Relaxed structures: In0.3125Ga0.6875P/ZnSe0.875Te0.125 on Ge(110)

Each layer is strained to the substrate's lattice, and an alloy is one quasirandom cell.

A superlattice of the two layers (Ga22In10P32Se28Te4Zn32), relaxed in r2SCAN:
128
Lattice="7.9903 0 0 0 11.3 0 0 0 31.8969" pbc="T T T"
P 1.976 9.814 0.865
In 7.968 0.001 1.002
P 1.986 4.305 1.027
P 5.997 4.263 1.009
Ga 4.006 5.561 1.082
Ga 7.971 5.582 1.145
P 6.004 9.728 1.059
In 4.005 11.227 1.144
P 7.988 1.628 2.932
Ga 2.009 2.927 2.957
Ga 5.977 2.921 2.982
P 4.09 6.991 2.954
P 7.888 7.023 3.011
In 2.005 8.427 2.956
Ga 5.977 8.415 2.997
P 3.994 1.542 3.087
P 1.998 4.394 4.817
Ga 4.037 0.024 4.947
In 7.958 0.006 4.892
P 5.987 4.295 4.938
Ga 4.021 5.668 4.912
Ga 7.96 5.662 4.935
P 5.898 9.804 4.923
P 2.101 9.924 5.003
P 4.111 1.465 6.811
Ga 2.016 8.426 6.85
P 7.881 1.549 6.87
In 2.019 2.903 6.853
Ga 5.979 2.914 6.864
P 3.993 7.041 6.867
P 0.002 7.065 6.862
Ga 5.976 8.404 6.86
P 1.995 9.823 8.744
P 5.978 4.275 8.818
Ga 4.023 5.661 8.822
Ga 7.958 5.667 8.824
P 5.994 9.713 8.838
In 4.029 0.007 8.864
In 7.955 0.016 8.855
P 2.008 4.378 8.911
P 0.009 1.634 10.813
Ga 5.984 2.928 10.808
Ga 2.014 2.952 10.808
P 4.102 6.968 10.786
P 7.886 6.99 10.793
In 2.012 8.4 10.816
Ga 5.979 8.39 10.78
P 3.996 1.551 10.889
Ga 4.041 0.037 12.749
P 2.002 4.392 12.686
Ga 7.962 5.669 12.748
P 5.906 9.841 12.662
In 7.96 0.036 12.785
P 5.997 4.277 12.781
Ga 4.031 5.664 12.756
P 2.101 9.954 12.822
Ga 5.978 8.403 14.539
In 2.021 2.779 14.624
Ga 5.987 2.792 14.631
P 0.004 7.117 14.63
Ga 2.025 8.416 14.604
P 4.113 1.369 14.687
P 4.002 7.078 14.666
P 7.89 1.457 14.85
Zn 7.977 5.73 16.517
Zn 4.018 0.009 16.56
Zn 4.006 5.735 16.572
Se 5.993 9.802 16.602
Zn 7.968 0.008 16.656
Se 5.984 4.242 16.653
Se 2 9.85 16.659
Se 2.001 4.321 16.753
Se 3.979 1.408 18.597
Se 0.016 6.986 18.629
Zn 6.004 8.343 18.562
Se 0.017 1.402 18.698
Zn 1.991 2.839 18.702
Zn 6 2.809 18.673
Se 3.979 7.003 18.675
Zn 1.985 8.426 18.669
Zn 3.901 11.288 20.567
Zn 0.085 0.064 20.728
Se 1.983 4.247 20.71
Se 6.007 4.235 20.679
Zn 4.001 5.636 20.71
Zn 7.984 5.663 20.684
Se 1.974 9.82 20.684
Te 6.009 9.825 20.67
Te 3.981 1.401 22.723
Zn 6.076 2.896 22.731
Se 0.013 7.004 22.746
Zn 1.998 8.447 22.731
Se 0.015 1.414 22.763
Zn 1.914 2.922 22.76
Se 3.975 6.998 22.757
Zn 5.984 8.378 22.817
Se 1.985 4.233 24.801
Se 6.006 4.231 24.782
Zn 0.01 5.637 24.781
Zn 3.986 5.615 24.777
Se 1.98 9.825 24.763
Se 6.013 9.827 24.784
Zn 3.993 11.2 24.828
Zn 0.007 11.278 24.755
Zn 6.007 8.366 26.733
Se 0.01 1.396 26.758
Se 3.984 1.397 26.761
Zn 1.99 2.82 26.796
Zn 6 2.808 26.792
Se 0.019 7.009 26.788
Se 3.979 7.015 26.784
Zn 1.986 8.438 26.776
Zn 3.905 11.254 28.715
Zn 0.083 0.044 28.786
Se 1.983 4.246 28.798
Se 6.003 4.249 28.784
Zn 3.994 5.629 28.812
Zn 7.987 5.651 28.817
Se 1.972 9.795 28.807
Te 6.011 9.789 28.886
Se 0.012 1.527 30.737
Te 3.984 1.519 30.772
Zn 6.079 3.039 30.926
Se 0.007 6.943 30.931
Se 3.974 6.95 30.902
Zn 1.99 8.451 30.898
Zn 1.911 3.067 30.963
Zn 5.983 8.371 31.081
